Relaxed structures from a DFT study of Ge on Al's site next to interstitial N in AlN (P63mc)

They can include metastable forms, forms that only their symmetry keeps from distorting, and reference structures, such as a clean host or a free molecule. Many lattices were held, and may come from another functional. Learned potentials proposed many of the starting structures, and made any amorphous part.

A supercell with the defect (79 Al, 1 Ge and 81 N atoms, charge -2), relaxed in r2SCAN:
161
Lattice="-12.4285 0 0 6.2142 -5.3817 9.9579 -1.5536 13.4542 0" pbc="T T T"
Al -3.103 1.799 0.014
Al -7.773 4.422 0.014
Al -9.319 7.15 -0.001
Al -6.29 12.587 0.001
Al -12.492 1.804 0.053
Al -10.903 9.79 0.053
Al -12.475 12.531 0.062
Al -6.077 1.882 0.217
N -7.57 1.006 0.352
N -4.692 -0.878 1.897
N -1.562 -0.892 1.893
N -3.076 1.797 1.915
N -10.874 4.487 1.897
N -7.76 4.472 1.916
N -4.634 4.523 1.886
N -1.554 4.472 1.884
N -9.318 7.166 1.901
N -6.224 7.17 1.864
N -3.098 7.179 1.873
N 0.005 7.159 1.877
N -7.777 9.863 1.88
N -4.675 9.872 1.879
N -1.552 9.861 1.885
N -7.798 -0.997 1.985
N -10.906 -0.917 1.961
N -9.413 1.818 1.989
N -0.038 1.805 1.951
N -10.89 9.804 1.951
N -6.015 1.922 2.128
Al -7.717 0.924 2.252
Al -1.538 6.26 2.438
Al -6.24 8.961 2.445
Al -3.109 8.977 2.429
Al -4.684 11.684 2.439
Al -10.898 0.896 2.509
Al -1.554 0.897 2.516
Al -9.329 3.569 2.508
Al -3.112 3.591 2.497
Al 0.004 3.589 2.497
Al -10.87 6.271 2.482
Al -7.77 6.269 2.486
Al -4.666 6.295 2.452
Al -0.012 8.942 2.491
Al -9.316 8.962 2.506
Al -10.891 11.626 2.504
Al -7.796 11.652 2.507
Al -1.574 11.653 2.494
Al -4.598 0.9 2.573
Al -6.171 3.662 2.579
N -3.11 -1.753 4.317
N -7.747 0.902 4.349
N -4.674 6.287 4.329
N -1.515 6.255 4.314
N -6.229 8.954 4.325
N -3.107 8.972 4.319
N -9.34 -1.814 4.418
N -6.194 -1.817 4.412
N -0.02 -1.805 4.397
N -1.555 0.901 4.414
N 1.536 0.882 4.424
N -9.317 3.607 4.416
N -3.113 3.602 4.403
N 0.007 3.591 4.401
N -7.77 6.285 4.383
N 1.559 6.281 4.388
N -9.309 8.967 4.41
N -0.011 8.958 4.395
N -4.622 0.885 4.456
N -6.199 3.649 4.466
Al -3.09 7.141 4.812
Al -4.692 9.897 4.812
Al -7.763 -0.885 4.927
Al -9.297 1.778 4.923
Al -6.213 1.805 4.934
Al -1.563 9.859 4.931
Al -4.658 -0.906 4.993
Al -1.567 -0.897 4.976
Al 1.546 -0.909 4.981
Al -3.099 1.809 5.013
Al 0.003 1.794 4.989
Al -7.77 4.504 5.009
Al -4.649 4.537 5.043
Al -1.55 4.486 4.971
Al 1.559 4.488 4.988
Al -9.315 7.175 4.989
Al -6.211 7.18 4.982
Al 0.001 7.166 4.97
Al -7.74 9.85 5.021
Al 1.557 9.857 4.986
N -3.127 -3.479 6.644
N -3.021 7.103 6.639
N -6.152 -3.622 6.914
N -0.034 -3.61 6.871
N 3.104 -3.601 6.885
N -7.757 -0.909 6.861
N -4.656 -0.896 6.888
N -1.548 -0.892 6.876
N 1.541 -0.922 6.885
N -6.203 1.811 6.867
N -3.101 1.813 6.904
N -0.003 1.795 6.89
N 3.11 1.787 6.857
N -7.775 4.49 6.903
N -1.549 4.483 6.869
N 1.548 4.488 6.888
N -4.641 4.565 6.93
N -9.327 7.172 6.888
N -6.238 7.161 6.852
N 0.007 7.179 6.871
Ge -3.207 8.909 7.212
Al -7.755 0.894 7.432
Al 1.559 0.891 7.444
Al -1.547 6.278 7.438
Al -6.202 -1.825 7.467
Al -3.104 -1.789 7.45
Al -0.013 -1.793 7.499
Al 3.118 -1.8 7.455
Al -4.663 0.9 7.459
Al -1.557 0.896 7.478
Al -6.19 3.617 7.465
Al -3.123 3.619 7.488
Al -0.008 3.59 7.468
Al 3.107 3.579 7.456
Al -7.759 6.288 7.478
Al 1.551 6.285 7.479
Al 0.005 8.959 7.497
Al 3.143 8.971 7.478
Al -4.63 6.473 7.621
Al -6.034 8.897 7.614
N -4.244 8.304 8.506
N -3.094 -1.878 9.34
N 1.552 0.912 9.346
N 4.653 0.885 9.347
N -1.628 6.32 9.325
N 1.565 -4.456 9.381
N 4.624 -4.483 9.373
N -6.226 -1.797 9.373
N 0.032 -1.78 9.382
N 3.108 -1.791 9.362
N -4.652 0.861 9.364
N -1.559 0.857 9.373
N -6.237 3.538 9.368
N -3.116 3.559 9.383
N -0.032 3.599 9.363
N 3.087 3.588 9.361
N -7.812 6.262 9.376
N 1.507 6.294 9.378
N -4.817 -4.501 9.507
N -4.76 6.141 9.513
Al -3.058 -3.759 9.943
Al -4.64 -0.953 9.948
Al 4.661 -0.902 9.943
Al -6.213 1.759 9.935
Al -0.018 1.79 9.932
Al 3.107 1.795 9.928
Al -1.6 4.524 9.946
Al 1.528 4.493 9.936
Al 4.659 4.474 9.937
Al -3.233 7.296 9.942
Al 1.568 -0.872 9.952
Al 3.083 7.183 9.952
